Relaxed surfaces of NHf2Zn2 (P-3m1)

Miller indices refer to the conventional cell with roughly a = 3.2 Å, c = 8.7 Å. A slab's termination, or an adsorbate's site, needn't be the most stable one. Unless it was free, the lattice is the bulk crystal's, which may come from another functional.

A (0001) slab (2 Hf, 1 N and 2 Zn atoms), relaxed in r2SCAN:
5
Lattice="3.1938 0 0 -1.5969 2.7659 0 0 0 21.9053" pbc="T T F"
Zn 0 1.844 7.541
Hf 1.597 0.922 9.667
N 0 0 10.953
Hf 0 1.844 12.238
Zn 1.597 0.922 14.365

A (0001) slab with H added as an adsorbate (1 H, 8 Hf, 4 N and 8 Zn atoms), relaxed in r2SCAN with the first 12 atoms held:
21
Lattice="6.3876 0 0 -3.1938 5.5318 0 0 0 21.9053" pbc="T T F"
Zn 0 1.844 6.291
Zn 3.194 1.844 6.291
Zn -1.597 4.61 6.291
Zn 1.597 4.61 6.291
Hf 1.597 0.922 8.417
Hf 4.791 0.922 8.417
Hf 0 3.688 8.417
Hf 3.194 3.688 8.417
N 0 0 9.703
N 3.194 0 9.703
N -1.597 2.766 9.703
N 1.597 2.766 9.703
Hf -0.007 1.84 10.951
Hf 3.199 1.84 10.952
Hf 1.596 4.616 10.952
Hf -1.597 4.61 11.133
Zn 4.787 0.92 13.058
Zn 1.6 1.18 13.13
Zn 0.225 3.561 13.13
Zn 2.992 3.571 13.128
H -1.612 4.601 13.189
